Relaxed structures from a DFT study of O2 adsorbed on amorphous InGaZnO4 with 6.9 OH per nm²

They can include metastable forms and reference structures, such as a clean host or a free molecule. Learned potentials proposed many of the starting structures, and made any amorphous part.

A slab (Ga12H14In12O57Zn12, net moment 2 μB), relaxed in r2SCAN+rVV10 with the first 49 atoms held:
107
Lattice="10.829 0 0 0.3179 10.7511 0 0 0 29" pbc="T T F"
H 6.159 1.301 5.038
H 9.985 6.903 5
O 6.706 1.677 5.732
H 1.831 8.44 5.737
O 10.09 6.826 5.95
H 6.772 5.285 6.134
O 8.868 9.608 6.05
O 2.513 8.651 6.381
H 3.297 10.146 6.561
Zn 3.717 7.121 6.902
Zn 6.086 3.032 7.03
O 6.423 4.947 6.963
O 2.601 5.678 7.016
In 7.698 0.346 7.124
Zn 0.766 6.134 7.088
Ga 9.493 8.29 7.071
O 3.888 10.652 7.162
O 5.386 7.717 7.442
O 4.489 2.702 8.114
O 0.259 7.92 8.051
O 1.716 3.176 8.243
Zn 1.709 9.127 8.236
Ga 4.83 9.322 8.173
O 7.258 2.042 8.269
In 2.622 1.39 8.402
H 9.552 5.044 8.396
O 10.501 5.272 8.447
O 8.415 7.617 8.45
O 6.345 10.305 8.376
In 3.377 4.463 8.578
In 6.727 6.307 8.645
O 9.246 10.389 8.787
O 0.994 0.127 8.881
O 3.435 8.629 9.243
In 5.629 1.426 9.6
O 8.09 4.944 9.619
O 4.987 5.459 9.582
Ga 10.218 0.599 9.681
O 9.913 2.411 9.734
Zn 8.079 2.971 9.749
In 10.23 7.105 9.838
In 7.68 9.351 9.783
In 0.573 3.853 9.89
O 3.678 0.929 10.12
O 2.184 5.177 10.183
Zn 4.381 7.154 10.381
O 6.287 7.765 10.385
O 6.467 2.804 10.964
Zn 2.419 8.977 10.968
O 0.567 8.503 10.881
O 6.587 0.078 10.971
O 1.538 2.358 11.114
O 10.4 5.537 11.212
Zn 5.676 4.577 11.29
Ga 8.678 4.977 11.437
O 8.77 8.321 11.436
O 9.962 0.343 11.521
Ga 2.892 1.192 11.862
O 3.297 7.318 11.902
Ga 7.123 7.546 12.087
Ga 10.279 9.336 12.08
O 8.905 3.295 12.191
O 7.183 5.717 12.213
In 2.302 5.431 12.277
O 3.043 10.109 12.325
In 10.752 2.177 12.439
In 6.531 1.258 12.597
O 4.258 4.61 12.656
O 4.443 1.651 12.882
Zn 4.096 8.614 13.147
O 5.998 8.493 13.178
O 1.633 1.34 13.452
O 0.962 4.067 13.523
Ga 4.729 3.245 13.759
O 1.323 6.592 13.831
O 10.809 9.624 13.824
O 6.595 2.938 14.007
Ga 8.396 3.348 13.997
O 7.417 0.041 14.07
Zn 1.89 10.298 14.183
H 1.858 7.279 14.283
O 9.74 2.106 14.432
O 8.368 7.915 14.423
O 9.114 4.93 14.528
Ga 7.023 9.175 14.56
Zn 9.221 0.309 14.73
Ga 0.198 5.355 14.742
O 2.912 8.692 14.733
In 1.497 2.568 15.088
Zn 10.268 8.414 15.222
O 3.618 3.183 15.271
Ga 8.46 6.383 15.474
H 3.386 8.764 15.569
H 3.704 3.94 15.862
O 10.28 6.675 15.937
O 1.408 0.682 16.01
O 6.065 9.045 16.099
O 0.955 4.285 16.183
O 9.943 10.032 16.344
H 0.635 0.435 16.537
O 7.058 6.077 16.535
H 5.969 9.88 16.564
H 6.577 6.906 16.665
O 8.03 3.013 16.898
H 0.456 4.319 17.005
H 9.286 9.954 17.041
O 8.835 3.635 17.545

A slab (Ga12H14In12O57Zn12, net moment 2 μB), relaxed in r2SCAN+rVV10 with the first 49 atoms held:
107
Lattice="10.829 0 0 0.3179 10.7511 0 0 0 29" pbc="T T F"
H 6.159 1.301 5.038
H 9.985 6.903 5
O 6.706 1.677 5.732
H 1.831 8.44 5.737
O 10.09 6.826 5.95
H 6.772 5.285 6.134
O 8.868 9.608 6.05
O 2.513 8.651 6.381
H 3.297 10.146 6.561
Zn 3.717 7.121 6.902
Zn 6.086 3.032 7.03
O 6.423 4.947 6.963
O 2.601 5.678 7.016
In 7.698 0.346 7.124
Zn 0.766 6.134 7.088
Ga 9.493 8.29 7.071
O 3.888 10.652 7.162
O 5.386 7.717 7.442
O 4.489 2.702 8.114
O 0.259 7.92 8.051
O 1.716 3.176 8.243
Zn 1.709 9.127 8.236
Ga 4.83 9.322 8.173
O 7.258 2.042 8.269
In 2.622 1.39 8.402
H 9.552 5.044 8.396
O 10.501 5.272 8.447
O 8.415 7.617 8.45
O 6.345 10.305 8.376
In 3.377 4.463 8.578
In 6.727 6.307 8.645
O 9.246 10.389 8.787
O 0.994 0.127 8.881
O 3.435 8.629 9.243
In 5.629 1.426 9.6
O 8.09 4.944 9.619
O 4.987 5.459 9.582
Ga 10.218 0.599 9.681
O 9.913 2.411 9.734
Zn 8.079 2.971 9.749
In 10.23 7.105 9.838
In 7.68 9.351 9.783
In 0.573 3.853 9.89
O 3.678 0.929 10.12
O 2.184 5.177 10.183
Zn 4.381 7.154 10.381
O 6.287 7.765 10.385
O 6.467 2.804 10.964
Zn 2.419 8.977 10.968
O 0.567 8.503 10.881
O 6.585 0.077 10.97
O 1.538 2.359 11.115
O 10.4 5.537 11.212
Zn 5.676 4.578 11.29
Ga 8.679 4.977 11.436
O 8.77 8.32 11.438
O 9.963 0.342 11.521
Ga 2.893 1.192 11.862
O 3.297 7.318 11.903
Ga 7.123 7.546 12.086
Ga 10.28 9.336 12.081
O 8.906 3.295 12.192
O 7.184 5.717 12.214
In 2.302 5.432 12.277
O 3.045 10.108 12.325
In 10.752 2.176 12.441
In 6.534 1.259 12.596
O 4.259 4.61 12.656
O 4.445 1.651 12.881
Zn 4.099 8.613 13.147
O 6 8.49 13.181
O 1.634 1.339 13.452
O 0.963 4.068 13.526
Ga 4.731 3.244 13.758
O 1.326 6.592 13.835
O 10.812 9.62 13.824
O 6.597 2.938 14.007
Ga 8.399 3.349 13.998
O 7.426 0.039 14.06
Zn 1.895 10.297 14.183
H 1.862 7.277 14.289
O 9.739 2.105 14.434
O 8.368 7.918 14.437
O 9.116 4.928 14.535
Ga 7.023 9.179 14.56
Zn 9.228 0.304 14.727
Ga 0.199 5.356 14.746
O 2.919 8.693 14.735
In 1.501 2.567 15.088
Zn 10.27 8.412 15.227
O 3.622 3.184 15.272
Ga 8.459 6.381 15.481
H 3.399 8.77 15.568
H 3.701 3.949 15.854
O 10.281 6.673 15.942
O 1.416 0.683 16.011
O 6.052 9.073 16.093
O 0.961 4.285 16.184
O 9.961 10.035 16.345
H 0.641 0.435 16.534
O 7.053 6.067 16.533
H 5.98 9.911 16.557
H 6.573 6.896 16.67
O 7.811 2.854 16.867
O 7.512 1.694 17.005
H 0.483 4.331 17.017
H 9.306 9.97 17.044

A slab (Ga12H14In12O57Zn12, net moment 2 μB), relaxed in r2SCAN+rVV10 with the first 49 atoms held:
107
Lattice="10.829 0 0 0.3179 10.7511 0 0 0 29" pbc="T T F"
H 6.159 1.301 5.038
H 9.985 6.903 5
O 6.706 1.677 5.732
H 1.831 8.44 5.737
O 10.09 6.826 5.95
H 6.772 5.285 6.134
O 8.868 9.608 6.05
O 2.513 8.651 6.381
H 3.297 10.146 6.561
Zn 3.717 7.121 6.902
Zn 6.086 3.032 7.03
O 6.423 4.947 6.963
O 2.601 5.678 7.016
In 7.698 0.346 7.124
Zn 0.766 6.134 7.088
Ga 9.493 8.29 7.071
O 3.888 10.652 7.162
O 5.386 7.717 7.442
O 4.489 2.702 8.114
O 0.259 7.92 8.051
O 1.716 3.176 8.243
Zn 1.709 9.127 8.236
Ga 4.83 9.322 8.173
O 7.258 2.042 8.269
In 2.622 1.39 8.402
H 9.552 5.044 8.396
O 10.501 5.272 8.447
O 8.415 7.617 8.45
O 6.345 10.305 8.376
In 3.377 4.463 8.578
In 6.727 6.307 8.645
O 9.246 10.389 8.787
O 0.994 0.127 8.881
O 3.435 8.629 9.243
In 5.629 1.426 9.6
O 8.09 4.944 9.619
O 4.987 5.459 9.582
Ga 10.218 0.599 9.681
O 9.913 2.411 9.734
Zn 8.079 2.971 9.749
In 10.23 7.105 9.838
In 7.68 9.351 9.783
In 0.573 3.853 9.89
O 3.678 0.929 10.12
O 2.184 5.177 10.183
Zn 4.381 7.154 10.381
O 6.287 7.765 10.385
O 6.467 2.804 10.964
Zn 2.419 8.977 10.968
O 0.565 8.505 10.88
O 6.591 0.08 10.97
O 1.538 2.361 11.115
O 10.398 5.539 11.212
Zn 5.673 4.573 11.288
Ga 8.676 4.981 11.435
O 8.768 8.32 11.442
O 9.96 0.346 11.521
Ga 2.892 1.192 11.861
O 3.304 7.317 11.908
Ga 7.118 7.546 12.084
Ga 10.277 9.339 12.079
O 8.907 3.307 12.203
O 7.18 5.718 12.216
In 2.303 5.428 12.275
O 3.044 10.109 12.322
In 10.75 2.181 12.442
In 6.538 1.254 12.601
O 4.247 4.579 12.639
O 4.449 1.636 12.882
O 6.005 8.496 13.18
Zn 4.099 8.62 13.151
O 1.63 1.342 13.449
O 0.956 4.066 13.528
Ga 4.725 3.228 13.76
O 1.335 6.586 13.829
O 10.805 9.625 13.822
O 6.596 2.939 14.012
Ga 8.398 3.359 14.008
O 7.419 0.031 14.071
Zn 1.885 10.303 14.178
H 1.862 7.28 14.278
O 9.734 2.107 14.438
O 8.367 7.911 14.477
O 9.112 4.926 14.587
Ga 7.02 9.169 14.574
Zn 9.22 0.308 14.73
O 2.905 8.707 14.731
Ga 0.21 5.356 14.754
O 4.73 6.304 15.011
In 1.493 2.561 15.092
Zn 10.282 8.421 15.23
O 3.615 3.155 15.27
Ga 8.494 6.39 15.543
H 3.373 8.792 15.57
H 3.69 3.913 15.862
O 10.325 6.684 15.947
O 1.406 0.677 16.009
O 4.042 6.127 15.988
O 6.028 9.066 16.094
O 0.977 4.284 16.187
O 9.964 10.043 16.348
H 0.628 0.426 16.527
H 5.941 9.907 16.55
O 7.167 6.13 16.705
H 6.682 6.959 16.817
H 0.51 4.338 17.026
H 9.318 9.967 17.055

A slab (Ga12H14In12O57Zn12), relaxed in r2SCAN+rVV10 with the first 49 atoms held:
107
Lattice="10.829 0 0 0.3179 10.7511 0 0 0 29" pbc="T T F"
H 6.159 1.301 5.038
H 9.985 6.903 5
O 6.706 1.677 5.732
H 1.831 8.44 5.737
O 10.09 6.826 5.95
H 6.772 5.285 6.134
O 8.868 9.608 6.05
O 2.513 8.651 6.381
H 3.297 10.146 6.561
Zn 3.717 7.121 6.902
Zn 6.086 3.032 7.03
O 6.423 4.947 6.963
O 2.601 5.678 7.016
In 7.698 0.346 7.124
Zn 0.766 6.134 7.088
Ga 9.493 8.29 7.071
O 3.888 10.652 7.162
O 5.386 7.717 7.442
O 4.489 2.702 8.114
O 0.259 7.92 8.051
O 1.716 3.176 8.243
Zn 1.709 9.127 8.236
Ga 4.83 9.322 8.173
O 7.258 2.042 8.269
In 2.622 1.39 8.402
H 9.552 5.044 8.396
O 10.501 5.272 8.447
O 8.415 7.617 8.45
O 6.345 10.305 8.376
In 3.377 4.463 8.578
In 6.727 6.307 8.645
O 9.246 10.389 8.787
O 0.994 0.127 8.881
O 3.435 8.629 9.243
In 5.629 1.426 9.6
O 8.09 4.944 9.619
O 4.987 5.459 9.582
Ga 10.218 0.599 9.681
O 9.913 2.411 9.734
Zn 8.079 2.971 9.749
In 10.23 7.105 9.838
In 7.68 9.351 9.783
In 0.573 3.853 9.89
O 3.678 0.929 10.12
O 2.184 5.177 10.183
Zn 4.381 7.154 10.381
O 6.287 7.765 10.385
O 6.467 2.804 10.964
Zn 2.419 8.977 10.968
O 0.567 8.511 10.878
O 6.581 0.079 10.967
O 1.541 2.36 11.191
O 10.407 5.536 11.21
Zn 5.684 4.589 11.275
Ga 8.682 4.978 11.435
O 8.775 8.325 11.399
O 9.991 0.356 11.524
Ga 2.902 1.215 11.862
O 3.275 7.33 11.893
Ga 7.147 7.557 12.133
Ga 10.255 9.348 12.052
O 8.916 3.285 12.158
O 7.177 5.718 12.2
In 2.268 5.448 12.271
O 3.008 10.14 12.325
In 10.764 2.173 12.519
In 6.502 1.262 12.588
O 4.243 4.641 12.619
O 4.417 1.689 12.889
O 5.955 8.552 13.148
Zn 4.075 8.591 13.153
O 0.974 4.084 13.536
O 1.598 1.333 13.636
Ga 4.745 3.302 13.735
O 1.19 6.654 13.747
O 10.751 9.64 13.81
O 7.396 0.049 14.04
O 6.582 2.948 13.984
Ga 8.371 3.341 13.952
Zn 1.837 10.219 14.023
H 1.761 7.305 14.216
O 8.284 7.843 14.176
O 9.676 2.108 14.432
O 9.094 4.928 14.437
Ga 7.027 9.18 14.518
Ga 10.971 5.395 14.716
O 2.821 8.63 14.67
Zn 9.172 0.342 14.778
Zn 10.182 8.374 15.108
In 1.606 2.721 15.152
O 3.713 3.29 15.282
Ga 8.348 6.361 15.331
H 3.12 8.684 15.584
H 3.9 3.986 15.921
O 10.128 6.692 15.889
O 1.619 0.103 16.25
O 1.006 4.488 16.161
O 6.402 8.98 16.206
O 6.865 6.024 16.256
O 9.69 9.913 16.306
H 6.468 6.867 16.518
H 6.011 9.77 16.588
O 1.333 1.436 16.76
H 8.934 9.798 16.892
H 0.567 4.54 17.015
H 0.444 10 17.037
O 1.42 9.927 17.195

A slab (Ga12H14In12O57Zn12, net moment 2 μB), relaxed in r2SCAN+rVV10 with the first 49 atoms held:
107
Lattice="10.829 0 0 0.3179 10.7511 0 0 0 29" pbc="T T F"
H 6.16 1.3 5.04
H 9.98 6.9 5
O 6.71 1.68 5.73
H 1.83 8.44 5.74
O 10.09 6.83 5.95
H 6.77 5.28 6.13
O 8.87 9.61 6.05
O 2.51 8.65 6.38
H 3.3 10.15 6.56
Zn 3.72 7.12 6.9
Zn 6.09 3.03 7.03
O 6.42 4.95 6.96
O 2.6 5.68 7.02
In 7.7 0.35 7.12
Zn 0.77 6.13 7.09
Ga 9.49 8.29 7.07
O 3.89 10.65 7.16
O 5.39 7.72 7.44
O 0.26 7.92 8.05
O 4.49 2.7 8.11
O 1.72 3.18 8.24
Zn 1.71 9.13 8.24
Ga 4.83 9.32 8.17
O 7.26 2.04 8.27
In 2.62 1.39 8.4
H 9.55 5.04 8.4
O 10.5 5.27 8.45
O 8.41 7.62 8.45
O 6.34 10.3 8.38
In 3.38 4.46 8.58
In 6.73 6.31 8.64
O 9.25 10.39 8.79
O 0.99 0.13 8.88
O 3.44 8.63 9.24
In 5.63 1.43 9.6
O 8.09 4.94 9.62
O 4.99 5.46 9.58
Ga 10.22 0.6 9.68
O 9.91 2.41 9.73
Zn 8.08 2.97 9.75
In 10.23 7.1 9.84
In 7.68 9.35 9.78
In 0.57 3.85 9.89
O 3.68 0.93 10.12
O 2.18 5.18 10.18
Zn 4.38 7.15 10.38
O 6.29 7.76 10.38
O 6.47 2.8 10.96
Zn 2.42 8.98 10.97
O 0.568 8.502 10.88
O 6.594 0.079 10.968
O 1.537 2.359 11.113
O 10.398 5.535 11.215
Zn 5.677 4.571 11.285
Ga 8.676 4.977 11.437
O 8.77 8.316 11.44
O 9.965 0.345 11.521
Ga 2.895 1.192 11.861
O 3.305 7.316 11.906
Ga 7.119 7.543 12.079
Ga 10.279 9.338 12.077
O 8.908 3.302 12.202
O 7.181 5.715 12.216
In 2.303 5.427 12.273
O 3.048 10.109 12.323
In 10.753 2.179 12.444
In 6.54 1.251 12.6
O 4.248 4.577 12.633
O 4.452 1.636 12.88
O 6.008 8.494 13.176
Zn 4.102 8.616 13.15
O 1.635 1.342 13.448
O 0.959 4.064 13.528
Ga 4.729 3.229 13.757
O 1.34 6.585 13.83
O 10.807 9.623 13.82
O 6.598 2.938 14.011
Ga 8.401 3.356 14.008
O 7.42 0.029 14.073
Zn 1.887 10.302 14.178
H 1.866 7.281 14.278
O 9.736 2.105 14.439
O 8.368 7.91 14.485
O 9.116 4.924 14.583
Ga 7.02 9.167 14.574
Zn 9.222 0.304 14.729
O 2.909 8.707 14.73
Ga 0.214 5.355 14.753
O 4.73 6.308 15.009
In 1.498 2.56 15.092
Zn 10.283 8.419 15.23
O 3.62 3.155 15.268
Ga 8.497 6.386 15.543
H 3.38 8.791 15.567
H 3.695 3.913 15.86
O 10.328 6.682 15.947
O 1.41 0.676 16.009
O 4.038 6.128 15.983
O 6.019 9.062 16.089
O 0.98 4.282 16.187
O 9.971 10.043 16.348
H 0.631 0.424 16.524
H 5.934 9.902 16.547
O 7.171 6.111 16.704
H 6.681 6.936 16.818
H 0.517 4.338 17.027
H 9.327 9.968 17.056
